Relaxed structures from a DFT study of interstitial H in amorphous InGaZnO4

They can include metastable forms and reference structures, such as a clean host or a free molecule. Learned potentials proposed many of the starting structures, and made any amorphous part.

A periodic cell (24 Ga, 1 H, 24 In, 96 O and 24 Zn atoms, charge -1), relaxed in r2SCAN:
169
Lattice="12.9342 0 0 0 12.9342 0 0 0 12.9342" pbc="T T T"
Zn 5.421 0.877 0.125
O 1.059 1.381 0.125
O 12.102 3.265 0.146
O 8.153 10.766 0.125
In 7.635 8.752 0.152
O 0.346 11.269 0.167
O 2.039 4.409 0.291
O 11.565 8.555 0.277
In 10.051 11.778 0.322
In 4.397 10.493 0.377
In 10.254 4.073 0.624
Zn 3.874 3.726 0.849
O 8.232 5.247 0.783
O 8.845 2.553 0.937
O 10.888 6.064 1.017
O 1.113 6.995 1.007
Zn 7.112 3.623 1.072
O 2.567 9.622 1.069
O 10.941 0.331 1.433
O 5.187 12.225 1.44
Zn 12.174 1.866 1.484
Zn 6.951 11.397 1.528
O 4.729 7.322 1.553
Zn 2.168 1.274 1.729
Ga 1.427 10.928 1.678
O 8.992 8.129 1.843
O 2.641 12.317 1.84
Ga 10.706 8.88 1.884
In 2.718 7.773 2.04
H 5.731 8.962 1.981
O 6.608 9.387 2.048
Zn 12.541 6.398 2.053
Ga 8.887 6.299 2.151
O 7.931 12.864 2.228
O 5.664 3.942 2.343
O 10.336 10.64 2.265
O 3.103 2.811 2.551
In 9.429 1.375 2.684
O 10.794 3.018 2.654
O 0.38 0.984 2.794
Zn 11.899 12.308 2.928
In 5.268 5.887 3.027
O 11.78 7.989 3.121
O 0.264 10.882 3.065
Ga 3.988 12.292 3.129
O 0.076 4.98 3.273
O 3.083 5.962 3.298
O 7.279 6.512 3.265
Zn 4.926 2.521 3.385
In 1.934 4.177 3.607
Zn 7.458 8.5 3.578
O 5.245 0.642 3.726
O 9.786 5.809 3.714
O 2.275 8.865 3.735
Ga 7.022 0.06 3.856
O 10.382 12.916 4.147
O 4.401 10.829 4.2
O 7.92 1.585 4.319
In 11.344 4.222 4.252
In 0.306 9.204 4.341
In 9.628 10.911 4.41
O 2.73 0.352 4.468
Ga 0.985 1.027 4.505
O 7.432 11.291 4.495
O 9.009 8.83 4.748
Zn 7.971 5.688 4.932
In 10.674 7.465 4.914
O 1.096 2.793 4.986
Zn 2.283 6.675 5.057
O 5.476 5.934 5.207
O 6.224 8.784 5.17
Ga 3.273 9.621 5.175
O 11.452 9.772 5.231
O 5.161 2.856 5.348
O 0.461 7.272 5.33
O 12.777 0.137 5.644
Ga 5.969 10.743 5.634
O 11.165 2.833 5.844
O 2.778 4.748 5.754
In 4.113 0.847 5.929
O 8.303 4.107 5.922
O 3.471 7.882 5.896
Ga 4.596 4.522 6.003
O 11.074 5.553 5.974
In 7.265 2.344 6.107
O 1.579 10.041 6.074
In 10.765 0.695 6.177
Ga 5.22 7.581 6.187
O 5.852 12.641 6.224
Zn 7.896 8.588 6.39
O 9.963 11.509 6.502
O 8.036 6.681 6.623
Zn 0.892 11.865 6.585
O 4.475 10.133 6.655
Ga 9.871 3.708 6.847
In 1.548 3.345 6.925
In 12.654 6.444 7.069
O 10.88 7.98 7.105
Ga 11.082 9.934 7.06
O 9.136 1.856 7.154
O 2.642 12.483 7.223
O 7.181 10.107 7.368
O 3.437 2.258 7.503
O 5.324 4.601 7.705
Ga 1.155 9.406 7.817
O 6.353 1.935 7.938
Zn 9.623 6.676 7.887
O 12.658 10.684 7.907
Ga 3.647 11.077 7.932
Zn 8.657 11.236 7.907
O 0.653 4.848 7.985
O 5.599 7.501 7.998
Zn 6.354 0.003 8.104
O 0.784 1.787 8.11
O 0.689 7.765 8.349
Ga 4.937 2.95 8.431
O 9.837 4.755 8.409
In 6.92 5.906 8.436
O 11.004 0.484 8.543
Zn 2.377 0.865 8.645
O 10.173 10.198 8.778
O 2.478 10.03 8.905
O 4.785 12.154 8.869
Zn 9.107 1.246 9.018
O 8.262 7.547 9.1
In 6.383 9.075 9.149
O 7.966 12.575 9.104
Ga 12.361 1.56 9.305
In 11.519 11.62 9.623
Zn 0.513 4.391 9.841
O 11.841 3.205 9.907
Ga 10.14 3.974 10.101
O 4.582 3.055 10.188
Zn 0.152 7.511 10.175
In 9.561 8.779 10.246
O 12.923 0.064 10.336
O 7.088 5.028 10.293
O 4.811 9.863 10.324
O 2.971 0.527 10.448
O 9.033 2.557 10.38
O 11.218 7.527 10.539
O 7.759 9.852 10.504
Ga 4.378 11.881 10.62
O 1.62 3.023 10.796
In 2.888 9.179 10.913
Ga 3.272 2.239 11.146
O 0.601 5.867 11.092
O 0.803 9.125 11.075
In 7.649 11.802 11.116
Zn 5.962 3.859 11.322
O 11.015 10.691 11.487
O 10.046 5.08 11.574
O 5.776 12.536 11.592
Zn 7.966 6.017 11.701
O 2.999 11.23 11.73
O 9.174 0.063 11.788
In 1.391 12.665 11.833
O 3.212 7.232 11.911
O 9.081 7.666 12.027
Zn 8.438 1.825 12.083
O 6.432 7.412 12.076
Ga 10.773 6.867 12.236
Ga 12.508 9.797 12.244
O 6.579 2.401 12.52
Ga 0.865 3.163 12.485
Ga 1.766 6.096 12.472
O 4.966 4.91 12.69
Ga 4.872 6.731 12.678
O 3.781 1.942 12.884

A periodic cell (24 Ga, 1 H, 24 In, 96 O and 24 Zn atoms, charge -1), relaxed in HSE06:
169
Lattice="12.9342 0 0 0 12.9342 0 0 0 12.9342" pbc="T T T"
Zn 5.413 0.872 0.098
O 1.076 1.382 0.125
O 8.164 10.736 0.101
O 12.095 3.25 0.155
In 7.64 8.733 0.183
O 0.401 11.267 0.169
O 2.021 4.421 0.273
O 11.564 8.58 0.281
In 4.455 10.414 0.331
In 10.043 11.777 0.315
In 10.258 4.082 0.615
Zn 3.846 3.736 0.843
O 8.253 5.234 0.8
O 8.865 2.556 0.933
O 10.923 6.056 0.986
O 1.142 6.997 1.014
Zn 7.117 3.616 1.082
O 2.618 9.646 1.122
O 10.931 0.314 1.437
O 5.184 12.189 1.416
Zn 12.148 1.866 1.505
Zn 6.962 11.395 1.5
O 4.719 7.301 1.571
Ga 1.463 10.941 1.688
Zn 2.137 1.285 1.763
O 9.005 8.103 1.834
Ga 10.707 8.878 1.889
O 2.635 12.35 1.889
Zn 12.556 6.393 2.046
In 2.728 7.786 2.049
H 5.756 8.995 1.996
O 6.64 9.389 2.075
Ga 8.861 6.29 2.172
O 7.936 12.857 2.225
O 10.317 10.629 2.271
O 5.666 3.94 2.357
O 3.075 2.84 2.56
In 9.428 1.367 2.677
O 10.775 3.014 2.674
O 0.359 0.997 2.82
Zn 11.902 12.299 2.929
In 5.258 5.872 3.029
O 0.268 10.865 3.048
O 11.78 7.986 3.122
Ga 4.03 12.276 3.096
O 0.063 4.97 3.28
O 3.078 5.959 3.305
O 7.264 6.5 3.277
Zn 4.892 2.522 3.39
In 1.92 4.194 3.634
Zn 7.446 8.482 3.604
O 5.253 0.639 3.697
O 9.774 5.808 3.72
Ga 7.024 0.057 3.843
O 2.281 8.844 3.757
O 4.4 10.839 4.213
O 10.375 12.899 4.152
O 7.92 1.576 4.312
In 11.329 4.226 4.26
In 0.311 9.207 4.335
In 9.626 10.903 4.417
O 2.729 0.397 4.489
Ga 0.983 1.05 4.524
O 7.435 11.306 4.514
O 9.014 8.827 4.746
Zn 7.99 5.662 4.936
In 10.685 7.479 4.907
O 1.079 2.815 5.005
Zn 2.308 6.703 5.052
O 5.446 5.937 5.2
O 6.221 8.788 5.186
Ga 3.276 9.631 5.185
O 11.461 9.767 5.228
O 5.155 2.853 5.348
O 0.484 7.292 5.333
Ga 5.969 10.756 5.639
O 12.774 0.154 5.657
O 11.132 2.833 5.835
O 2.778 4.746 5.757
In 4.099 0.838 5.941
O 8.287 4.073 5.931
O 11.101 5.599 5.942
O 3.48 7.903 5.921
Ga 4.591 4.518 6.002
In 7.245 2.319 6.088
O 1.579 10.048 6.068
In 10.763 0.681 6.162
Ga 5.222 7.576 6.184
O 5.838 12.659 6.226
Zn 7.901 8.573 6.389
O 9.969 11.49 6.507
O 8.003 6.657 6.621
Zn 0.885 11.867 6.588
O 4.477 10.158 6.662
In 1.556 3.351 6.933
Ga 9.829 3.632 6.865
In 12.672 6.444 7.045
O 9.126 1.805 7.141
O 10.851 7.987 7.093
Ga 11.082 9.926 7.061
O 2.629 12.478 7.236
O 7.191 10.105 7.358
O 3.441 2.26 7.498
O 5.316 4.609 7.701
Zn 9.621 6.625 7.835
Ga 1.149 9.402 7.8
O 6.351 1.948 7.923
O 12.655 10.679 7.901
Ga 3.638 11.076 7.947
Zn 8.67 11.219 7.929
O 0.66 4.856 7.97
O 5.603 7.511 7.996
Zn 6.337 0.018 8.116
O 0.795 1.811 8.126
O 0.647 7.777 8.335
Ga 4.937 2.958 8.424
O 9.856 4.713 8.39
In 6.896 5.918 8.449
O 11.018 0.478 8.56
Zn 2.38 0.866 8.65
O 10.197 10.197 8.802
O 2.464 10.016 8.892
O 4.751 12.19 8.868
Zn 9.114 1.22 9.023
O 8.276 7.515 9.066
In 6.362 9.106 9.107
O 7.954 12.566 9.1
Ga 12.374 1.559 9.314
In 11.542 11.618 9.625
Zn 0.526 4.397 9.832
O 11.853 3.202 9.916
Ga 10.151 3.963 10.1
O 4.57 3.057 10.175
Zn 0.144 7.53 10.175
In 9.536 8.74 10.205
O 4.789 9.88 10.245
O 0.015 0.057 10.328
O 7.067 5.036 10.289
O 9.053 2.544 10.372
O 7.764 9.858 10.428
O 2.965 0.538 10.463
O 11.215 7.552 10.558
Ga 4.377 11.889 10.62
O 1.615 3.029 10.807
In 2.892 9.192 10.898
Ga 3.264 2.25 11.145
O 0.631 5.887 11.068
O 0.817 9.124 11.093
In 7.646 11.776 11.107
Zn 5.932 3.868 11.328
O 11.066 10.757 11.514
O 10.033 5.08 11.562
O 5.79 12.539 11.565
Zn 7.971 6.015 11.695
O 3.006 11.227 11.717
O 9.132 0.048 11.808
In 1.402 12.669 11.837
O 3.222 7.251 11.903
O 9.075 7.681 12.014
Zn 8.434 1.829 12.079
O 6.45 7.394 12.122
Ga 10.762 6.889 12.241
Ga 12.524 9.814 12.256
O 6.582 2.414 12.523
Ga 0.858 3.159 12.491
Ga 1.774 6.112 12.46
O 4.945 4.925 12.694
Ga 4.869 6.743 12.69
O 3.794 1.962 12.872

A periodic cell (24 Ga, 24 In, 96 O and 24 Zn atoms), relaxed in r2SCAN:
168
Lattice="12.9342 0 0 0 12.9342 0 0 0 12.9342" pbc="T T T"
O 1.119 1.321 0.121
O 12.122 3.238 0.205
In 7.563 8.675 0.201
O 0.484 11.203 0.224
O 2.027 4.362 0.345
In 10.114 11.81 0.291
O 11.529 8.611 0.35
In 10.268 4.123 0.662
Zn 3.888 3.668 0.867
O 8.941 2.51 0.954
O 8.317 5.167 0.981
O 10.945 6.098 1.001
In 4.43 10.69 1.004
Zn 7.184 3.594 1.136
O 1.137 7.018 1.054
O 2.746 9.543 1.068
O 5.588 12.294 1.113
Zn 7.263 11.36 1.433
O 11.022 0.318 1.452
O 4.706 7.172 1.542
Zn 12.221 1.873 1.569
Zn 2.28 1.198 1.667
O 6.34 9.612 1.731
Ga 1.515 10.831 1.736
O 8.898 8.157 1.877
Ga 10.633 8.9 1.931
O 2.848 12.172 1.995
Zn 12.53 6.45 2.075
In 2.766 7.681 2.122
O 8.102 12.815 2.249
Ga 8.781 6.329 2.274
O 10.324 10.674 2.285
O 5.678 3.896 2.368
O 3.094 2.761 2.575
In 9.494 1.391 2.722
O 10.857 3.02 2.728
O 0.505 0.929 2.791
Zn 11.904 12.237 2.914
In 5.275 5.832 3.047
O 0.319 10.859 3.086
O 11.72 8.004 3.162
O 0.064 5.042 3.309
O 7.198 6.626 3.331
Zn 4.916 2.483 3.397
O 3.088 5.906 3.361
Zn 7.188 8.69 3.384
O 5.204 0.585 3.603
In 1.886 4.147 3.555
Ga 3.747 12.385 3.607
Ga 6.983 0.043 3.725
O 2.262 8.933 3.706
O 9.709 5.831 3.801
O 10.416 12.921 4.172
O 7.825 1.591 4.261
In 11.341 4.272 4.316
O 4.333 10.804 4.277
In 0.285 9.179 4.378
In 9.571 10.948 4.413
O 7.351 11.316 4.472
Ga 0.896 1.096 4.551
O 8.915 8.896 4.634
O 2.681 0.471 4.742
In 10.572 7.526 4.938
O 0.961 2.866 4.989
Zn 7.904 5.715 4.993
Zn 2.262 6.577 5.123
O 6.142 8.822 5.104
O 5.483 5.916 5.25
Ga 3.231 9.561 5.237
O 11.435 9.785 5.245
O 5.094 2.843 5.361
O 0.51 7.301 5.373
O 12.774 0.142 5.7
Ga 5.928 10.772 5.675
O 2.747 4.712 5.774
O 11.08 2.826 5.859
O 3.455 7.826 5.891
O 8.18 4.121 6.036
Ga 4.558 4.523 6.028
O 11.079 5.638 5.984
In 7.203 2.296 6.086
In 10.748 0.672 6.209
In 4.114 1.004 6.205
Ga 5.216 7.596 6.167
O 1.601 10.064 6.168
Zn 7.849 8.642 6.269
O 5.726 12.624 6.281
O 9.95 11.512 6.517
O 8.041 6.766 6.647
Zn 0.922 11.901 6.645
O 4.436 10.083 6.72
In 1.461 3.397 6.94
Ga 9.766 3.606 6.888
In 12.636 6.509 7.098
O 10.838 8.02 7.122
Ga 11.089 9.959 7.078
O 9.044 1.79 7.151
O 7.142 10.165 7.255
O 2.67 12.55 7.386
O 3.325 2.389 7.641
O 5.266 4.659 7.731
O 6.095 1.861 7.835
Zn 9.684 6.556 7.844
Ga 1.173 9.441 7.94
O 12.674 10.717 7.942
Zn 8.64 11.201 7.926
O 0.617 4.897 8.031
O 5.645 7.648 7.983
Ga 3.581 11.071 7.961
O 0.701 1.816 8.095
Zn 6.29 12.901 8.181
O 9.941 4.658 8.397
In 6.879 5.986 8.397
O 0.658 7.801 8.408
Ga 4.887 3.047 8.517
O 10.998 0.507 8.589
Zn 2.245 0.946 8.771
O 10.197 10.223 8.807
In 6.03 9.435 9.031
O 2.511 10.036 9.049
O 5.026 11.619 8.965
Zn 9.111 1.24 9.051
O 7.974 12.599 9.055
O 8.492 7.134 9.303
Ga 12.343 1.581 9.359
In 11.552 11.64 9.641
Zn 0.554 4.385 9.88
O 11.89 3.202 10.046
Ga 10.18 3.982 10.134
O 7.003 4.971 10.177
Zn 0.186 7.496 10.241
In 9.513 8.745 10.17
O 7.714 9.876 10.167
O 0.092 0.059 10.304
O 4.621 2.992 10.274
O 3.057 0.426 10.437
O 9.06 2.57 10.38
O 11.269 7.658 10.637
O 1.663 2.955 10.816
O 4.835 9.764 10.777
Ga 4.462 11.77 10.763
In 7.731 11.757 11.045
O 0.644 5.849 11.131
Ga 3.308 2.154 11.195
Zn 8.031 6.21 11.223
O 0.838 9.112 11.175
In 2.885 9.202 11.236
O 5.912 12.693 11.327
Zn 6.017 3.865 11.354
O 11.138 10.805 11.533
O 10.011 5.131 11.566
O 9.216 0.064 11.755
In 1.449 12.604 11.84
O 3.219 7.193 11.986
O 6.431 7.344 12.049
O 9.065 7.737 12.02
O 3.16 11.284 12.028
Zn 8.524 1.834 12.096
Ga 10.743 6.921 12.268
Ga 12.505 9.788 12.297
O 6.681 2.455 12.532
Ga 0.867 3.114 12.495
Ga 1.777 6.061 12.539
O 4.936 4.828 12.68
Ga 4.895 6.638 12.679
Zn 5.575 0.912 12.899
O 3.824 1.853 12.931
O 8.305 10.651 12.864
